Relaxed structures from a DFT study of the reaction O-Co(C5H5)* + H2O + H2O → O-Co(OH)* + CpH + H2O (co-reactant's ligand exchange; following O-H* + CoCp2 → O-Co(C5H5)* + CpH; the grafted Co is bonded to one O and one OH of the surface) on α-cristobalite SiO2(101) with 4.9 single silanols per nm²

They can include metastable forms and reference structures, such as a clean host or a free molecule. Learned potentials proposed many of the starting structures, and made any amorphous part.

A slab (CoH16O65Si32, net moment 3 μB), relaxed in r2SCAN+rVV10 with the first 40 atoms held:
114
Lattice="12.8567 0 0 -2.0524 12.6918 0 0 0 25" pbc="T T F"
H 7.08 2.814 6
H 3.353 5.987 6
H -0.375 9.16 6
H 8.755 12.333 6
H 1.73 0.184 6.474
H 10.859 3.357 6.474
H 7.132 6.53 6.474
H 3.405 9.703 6.474
O 5.86 1.102 7.332
O 2.133 4.275 7.332
O 11.262 7.448 7.332
O 7.535 10.621 7.332
Si 6.589 2.542 7.355
Si 2.862 5.715 7.355
Si -0.866 8.888 7.355
Si 8.264 12.061 7.355
Si 2.254 0.294 7.843
O 9.266 0.518 7.774
Si 11.383 3.467 7.843
O 5.539 3.691 7.774
Si 7.656 6.64 7.843
O 1.812 6.864 7.774
Si 3.929 9.813 7.843
O 10.942 10.037 7.774
O 0 2.816 7.898
O 9.129 5.989 7.898
O 5.402 9.162 7.898
O 1.675 12.335 7.898
Si 5.232 0.017 8.345
O 2.383 1.84 8.29
Si 1.505 3.19 8.345
O 11.512 5.013 8.29
Si 10.634 6.363 8.345
O 7.785 8.186 8.29
Si 6.907 9.536 8.345
O 4.058 11.358 8.29
O 7.806 2.577 8.414
O 4.078 5.75 8.414
O 0.351 8.923 8.414
O 9.48 12.096 8.414
Si 9.109 1.721 8.851
O 10.407 2.678 8.865
Si 5.378 4.895 8.855
O 6.681 5.85 8.862
Si 1.649 8.062 8.851
O 2.951 9.021 8.862
Si 10.778 11.236 8.854
O -0.776 12.192 8.863
O 1.512 3.843 9.815
O 10.65 7.013 9.82
O 6.949 10.189 9.816
O 5.225 0.624 9.854
O 1.46 7.443 10.328
O 10.562 10.655 10.344
O 8.938 1.15 10.357
O 5.201 4.347 10.365
O 0.068 2.186 11.25
O 9.178 5.369 11.236
O 5.427 8.546 11.192
Si 6.249 9.936 11.236
Si 4.516 0.441 11.296
Si 0.836 3.613 11.256
Si 9.969 6.783 11.258
O 1.642 11.75 11.326
O 5.237 11.165 11.542
O -0.196 4.817 11.573
O 8.95 7.994 11.581
O 3.599 1.711 11.658
Si 9.413 1.389 11.889
Si 5.658 4.589 11.903
Si 1.915 7.707 11.861
Si 11.045 10.861 11.88
O 3.391 7.107 12.14
O -0.366 10.204 12.114
O 10.872 0.786 12.188
O 7.122 3.968 12.172
O 2.031 9.279 12.153
O -1.677 12.431 12.228
O 9.491 2.952 12.26
O 5.792 6.163 12.261
Si 12.439 1.133 12.393
O 1.996 3.672 12.372
Si 8.673 4.338 12.387
O 11.121 6.802 12.392
Si 4.927 7.52 12.353
O 7.374 9.955 12.394
Si 1.168 10.628 12.432
O 5.698 0.392 12.451
Si -0.409 5.936 12.729
Si 8.711 9.102 12.741
Si 5.039 12.283 12.674
O 8.33 0.595 12.815
Si 3.321 2.846 12.804
O 0.864 6.928 12.817
O 9.962 10.116 12.832
O 4.592 3.85 12.856
O 8.93 5.022 13.843
O 5.161 8.274 13.791
O -0.144 1.79 13.854
O 1.429 11.137 13.913
O -0.761 5.213 14.146
H 6.057 8.188 14.149
O 8.352 8.367 14.149
O 4.716 11.506 14.117
H 0.775 1.771 14.166
O 2.954 2.208 14.229
H 9.842 4.981 14.165
H 4.93 10.561 14.179
H 8.735 7.497 14.31
H -0.312 4.387 14.354
Co 2.801 12.161 14.555
H 3.685 1.816 14.806
O 4.852 1.046 15.493
H 4.788 0.998 16.451
